Relaxed point defects in Zr2AlN (P63/mmc)

Each is one defect in a periodic cell, named by the atoms that it adds and removes. Nearby atoms may have rearranged, and its site needn't be the most stable one. Unless it was free, the lattice is the bulk crystal's, which may come from another functional.

One interstitial Cu atom (Al18CuN18Zr36), relaxed in r2SCAN with the lattice free:
73
Lattice="4.876 8.4455 0 4.876 -8.4455 0 0 0 -14.3913" pbc="T T T"
N 4.878 2.814 -14.329
Zr 4.878 -4.697 -13.138
Zr 3.249 -1.876 -13.138
Zr 6.507 -1.876 -13.138
Zr 1.618 0.932 -13.135
Zr 4.878 0.925 -13.086
Zr 8.138 0.932 -13.135
Zr 3.241 3.759 -13.086
Zr 6.514 3.759 -13.086
Zr 4.878 6.578 -13.135
Al 4.878 -6.571 -10.808
Al 3.279 -3.739 -10.808
Al 6.476 -3.739 -10.808
Al 4.878 -0.97 -10.808
Al 1.626 -0.939 -10.808
Al 8.129 -0.939 -10.808
Al 3.217 1.855 -10.808
Al 6.538 1.855 -10.808
Al 4.878 4.731 -10.808
Zr 4.878 -4.697 -8.477
Zr 3.249 -1.876 -8.477
Zr 6.507 -1.876 -8.477
Zr 1.618 0.932 -8.481
Zr 4.878 0.925 -8.53
Zr 8.138 0.932 -8.481
Zr 3.241 3.759 -8.53
Zr 6.514 3.759 -8.53
Zr 4.878 6.578 -8.481
N 4.878 2.814 -7.287
N 3.26 -5.633 -7.217
N 6.495 -5.633 -7.217
N 1.629 -2.809 -7.217
N 4.878 -2.816 -7.204
N 8.126 -2.809 -7.217
N 0.002 -0.001 -7.185
N 3.247 -0.007 -7.217
N 6.508 -0.007 -7.217
Zr 3.281 1.892 -5.998
Zr 6.474 1.892 -5.998
Zr 4.878 4.657 -5.998
Zr 4.878 -6.579 -5.878
Zr 3.242 -3.761 -5.925
Zr 6.514 -3.761 -5.925
Zr 1.619 -0.935 -5.878
Zr 4.878 -0.927 -5.925
Zr 8.136 -0.935 -5.878
Al 4.878 -4.597 -3.612
Al 3.335 -1.926 -3.612
Al 6.42 -1.926 -3.612
Cu 0.002 -0.001 -3.612
Al 4.878 0.971 -3.612
Al 1.991 1.147 -3.612
Al 7.765 1.147 -3.612
Al 3.281 3.736 -3.612
Al 6.474 3.736 -3.612
Al 4.878 6.148 -3.612
Zr 4.878 -6.579 -1.347
Zr 3.242 -3.761 -1.299
Zr 6.514 -3.761 -1.299
Zr 1.619 -0.935 -1.347
Zr 4.878 -0.927 -1.299
Zr 8.136 -0.935 -1.347
Zr 3.281 1.892 -1.226
Zr 6.474 1.892 -1.226
Zr 4.878 4.657 -1.226
N 3.26 -5.633 -0.008
N 6.495 -5.633 -0.008
N 1.629 -2.809 -0.008
N 4.878 -2.816 -0.021
N 8.126 -2.809 -0.008
N 0.002 -0.001 -0.039
N 3.247 -0.007 -0.008
N 6.508 -0.007 -0.008

One interstitial O atom (Al18N18OZr36), relaxed in r2SCAN with the lattice free:
73
Lattice="4.8706 8.4362 0 4.8706 -8.4362 0 0 0 -14.378" pbc="T T T"
Zr 4.866 -4.694 -13.117
Zr 3.246 -1.875 -13.103
Zr 6.487 -1.875 -13.103
Zr 1.615 0.938 -13.117
Zr 4.866 0.932 -13.103
Zr 8.118 0.938 -13.117
Zr 3.243 3.747 -13.111
Zr 6.49 3.747 -13.111
Zr 4.866 6.559 -13.111
Al 4.866 -6.564 -10.794
Al 3.246 -3.761 -10.794
Al 6.486 -3.761 -10.794
Al 1.613 -0.932 -10.794
Al 4.866 -0.94 -10.794
Al 8.12 -0.932 -10.794
Al 3.232 1.874 -10.794
Al 6.5 1.874 -10.794
Al 4.866 4.684 -10.794
Zr 4.866 -4.694 -8.471
Zr 3.246 -1.875 -8.484
Zr 6.487 -1.875 -8.484
Zr 1.615 0.938 -8.471
Zr 4.866 0.932 -8.484
Zr 8.118 0.938 -8.471
Zr 3.243 3.747 -8.477
Zr 6.49 3.747 -8.477
Zr 4.866 6.559 -8.477
N 4.866 -8.426 -7.199
N 3.253 -5.632 -7.199
N 6.479 -5.632 -7.199
N 4.866 -2.813 -7.206
N 3.244 -0.003 -7.206
N 6.488 -0.003 -7.206
N 4.866 2.815 -7.2
N 3.247 5.619 -7.2
N 6.485 5.619 -7.2
Zr 4.866 -6.564 -5.851
Zr 3.245 -3.751 -5.929
Zr 6.487 -3.751 -5.929
Zr 1.621 -0.938 -5.929
Zr 4.866 -0.94 -5.911
Zr 8.111 -0.938 -5.929
Zr 3.242 1.87 -5.929
Zr 6.49 1.87 -5.929
Zr 4.866 4.684 -5.908
O 4.866 -6.564 -3.605
Al 4.866 -4.591 -3.605
Al 3.238 -1.88 -3.605
Al 6.494 -1.88 -3.605
Al 1.704 0.886 -3.605
Al 4.866 0.941 -3.605
Al 8.029 0.886 -3.605
Al 3.202 3.724 -3.605
Al 6.53 3.724 -3.605
Al 4.866 6.605 -3.605
Zr 4.866 -6.564 -1.358
Zr 3.245 -3.751 -1.28
Zr 6.487 -3.751 -1.28
Zr 1.621 -0.938 -1.28
Zr 4.866 -0.94 -1.299
Zr 8.111 -0.938 -1.28
Zr 3.242 1.87 -1.28
Zr 6.49 1.87 -1.28
Zr 4.866 4.684 -1.302
N 4.866 -8.426 -0.011
N 3.253 -5.632 -0.011
N 6.479 -5.632 -0.011
N 4.866 -2.813 -0.003
N 3.244 -0.003 -0.003
N 6.488 -0.003 -0.003
N 4.866 2.815 -0.01
N 3.247 5.619 -0.01
N 6.485 5.619 -0.01

One interstitial B atom (Al18BN18Zr36), relaxed in r2SCAN with the lattice free:
73
Lattice="4.8661 8.4283 0 4.8661 -8.4283 0 0 0 -14.3447" pbc="T T T"
N 0.002 -0.001 -14.267
N 3.231 0.008 -14.315
N 6.504 0.008 -14.315
N 1.625 2.791 -14.315
N 4.868 2.808 -14.318
N 8.111 2.791 -14.315
N 3.261 5.625 -14.315
N 6.475 5.625 -14.315
Zr 4.868 -4.67 -13.097
Zr 3.258 -1.881 -13.097
Zr 6.478 -1.881 -13.097
Zr 4.868 0.929 -13.053
Zr 3.24 3.748 -13.053
Zr 6.495 3.748 -13.053
Zr 1.591 0.917 -12.914
Zr 8.144 0.917 -12.914
Zr 4.868 6.591 -12.914
Al 4.868 -6.229 -10.739
Al 3.257 -3.741 -10.739
Al 6.479 -3.741 -10.739
Al 1.907 -1.101 -10.739
Al 7.828 -1.101 -10.739
Al 4.868 -0.95 -10.739
B 0.002 -0.001 -10.739
Al 3.385 1.952 -10.739
Al 6.351 1.952 -10.739
Al 4.868 4.521 -10.739
Zr 1.591 0.917 -8.564
Zr 8.144 0.917 -8.564
Zr 4.868 6.591 -8.564
Zr 4.868 -4.67 -8.381
Zr 3.258 -1.881 -8.381
Zr 6.478 -1.881 -8.381
Zr 4.868 0.929 -8.424
Zr 3.24 3.748 -8.424
Zr 6.495 3.748 -8.424
N 0.002 -0.001 -7.211
N 3.231 0.008 -7.162
N 6.504 0.008 -7.162
N 1.625 2.791 -7.162
N 4.868 2.808 -7.159
N 8.111 2.791 -7.162
N 3.261 5.625 -7.162
N 6.475 5.625 -7.162
N 4.868 -2.811 -7.104
Zr 4.868 -6.572 -5.911
Zr 3.239 -3.751 -5.851
Zr 6.496 -3.751 -5.851
Zr 1.61 -0.93 -5.911
Zr 4.868 -0.93 -5.851
Zr 8.125 -0.93 -5.911
Zr 3.241 1.869 -5.891
Zr 6.495 1.869 -5.891
Zr 4.868 4.687 -5.891
Al 4.868 -4.744 -3.566
Al 3.193 -1.844 -3.566
Al 6.542 -1.844 -3.566
Al 1.596 0.919 -3.566
Al 8.139 0.919 -3.566
Al 4.868 0.953 -3.566
Al 3.261 3.736 -3.566
Al 6.474 3.736 -3.566
Al 4.868 6.586 -3.566
Zr 3.239 -3.751 -1.282
Zr 6.496 -3.751 -1.282
Zr 4.868 -0.93 -1.282
Zr 4.868 -6.572 -1.222
Zr 1.61 -0.93 -1.222
Zr 8.125 -0.93 -1.222
Zr 3.241 1.869 -1.242
Zr 6.495 1.869 -1.242
Zr 4.868 4.687 -1.242
N 4.868 -2.811 -0.029

One interstitial C atom (Al18CN18Zr36), relaxed in r2SCAN with the lattice free:
73
Lattice="4.8736 8.4413 0 4.8736 -8.4413 0 0 0 -14.4023" pbc="T T T"
N 4.875 -2.824 -14.386
N 3.253 -0.014 -14.386
N 6.497 -0.014 -14.386
N 4.875 2.804 -14.375
N 3.253 5.613 -14.375
N 6.497 5.613 -14.375
Zr 4.875 -4.715 -13.149
Zr 3.254 -1.886 -13.101
Zr 6.496 -1.886 -13.101
Zr 1.615 0.931 -13.149
Zr 4.875 0.921 -13.101
Zr 8.135 0.931 -13.149
Zr 3.249 3.738 -13.105
Zr 6.501 3.738 -13.105
Zr 4.875 6.554 -13.105
Al 4.875 -6.578 -10.804
Al 3.282 -3.797 -10.804
Al 6.468 -3.797 -10.804
Al 4.875 -0.951 -10.804
Al 1.614 -0.907 -10.804
Al 8.137 -0.907 -10.804
Al 3.207 1.852 -10.804
Al 6.543 1.852 -10.804
Al 4.875 4.677 -10.804
Zr 4.875 -4.715 -8.459
Zr 3.254 -1.886 -8.507
Zr 6.496 -1.886 -8.507
Zr 1.615 0.931 -8.459
Zr 4.875 0.921 -8.507
Zr 8.135 0.931 -8.459
Zr 3.249 3.738 -8.503
Zr 6.501 3.738 -8.503
Zr 4.875 6.554 -8.503
N 4.875 -2.824 -7.222
N 3.253 -0.014 -7.222
N 6.497 -0.014 -7.222
N 1.63 2.803 -7.194
N 4.875 2.804 -7.233
N 8.121 2.803 -7.194
N 3.253 5.613 -7.233
N 6.497 5.613 -7.233
N 4.875 8.424 -7.194
Zr 4.875 4.677 -5.956
Zr 3.242 -3.752 -5.946
Zr 6.509 -3.752 -5.946
Zr 1.632 -0.965 -5.946
Zr 4.875 -0.951 -5.94
Zr 8.118 -0.965 -5.946
Zr 3.266 1.865 -5.946
Zr 6.485 1.865 -5.946
Zr 4.875 -6.578 -5.781
C 4.875 -6.578 -3.603
Al 4.875 -4.538 -3.603
Al 3.26 -1.883 -3.603
Al 6.49 -1.883 -3.603
Al 1.769 0.843 -3.603
Al 7.982 0.843 -3.603
Al 4.875 0.914 -3.603
Al 3.296 3.765 -3.603
Al 6.455 3.765 -3.603
Al 4.875 6.501 -3.603
Zr 4.875 -6.578 -1.425
Zr 3.242 -3.752 -1.26
Zr 6.509 -3.752 -1.26
Zr 1.632 -0.965 -1.26
Zr 4.875 -0.951 -1.266
Zr 8.118 -0.965 -1.26
Zr 3.266 1.865 -1.26
Zr 6.485 1.865 -1.26
Zr 4.875 4.677 -1.25
N 1.63 2.803 -0.012
N 8.121 2.803 -0.012
N 4.875 8.424 -0.012
